Relaxed structures: Cr4TiSe8

In Cr4TiSe8, every Ti atom was replaced by V, Zr or Hf. Each began in the structure of Cr4TiSe8, and the atoms and the lattice relaxed within its symmetry.

Cr4ZrSe8 (P-3m1), held on the lattice of Cr4TiSe8, spin-polarized, relaxed in PBEsol (Quantum ESPRESSO):
{"group": "P-3m1", "cell": {"a": 7.061, "c": 5.681}, "sites": [["Cr", "1a", 0, 0, 0], ["Cr", "3f", 0, 0.5, 0.5], ["Se", "2d", "1/3", "2/3", 0.263], ["Se", "6i", 0.1773, 0.3546, 0.7738], ["Zr", "1b", 0, 0, 0.5]]}
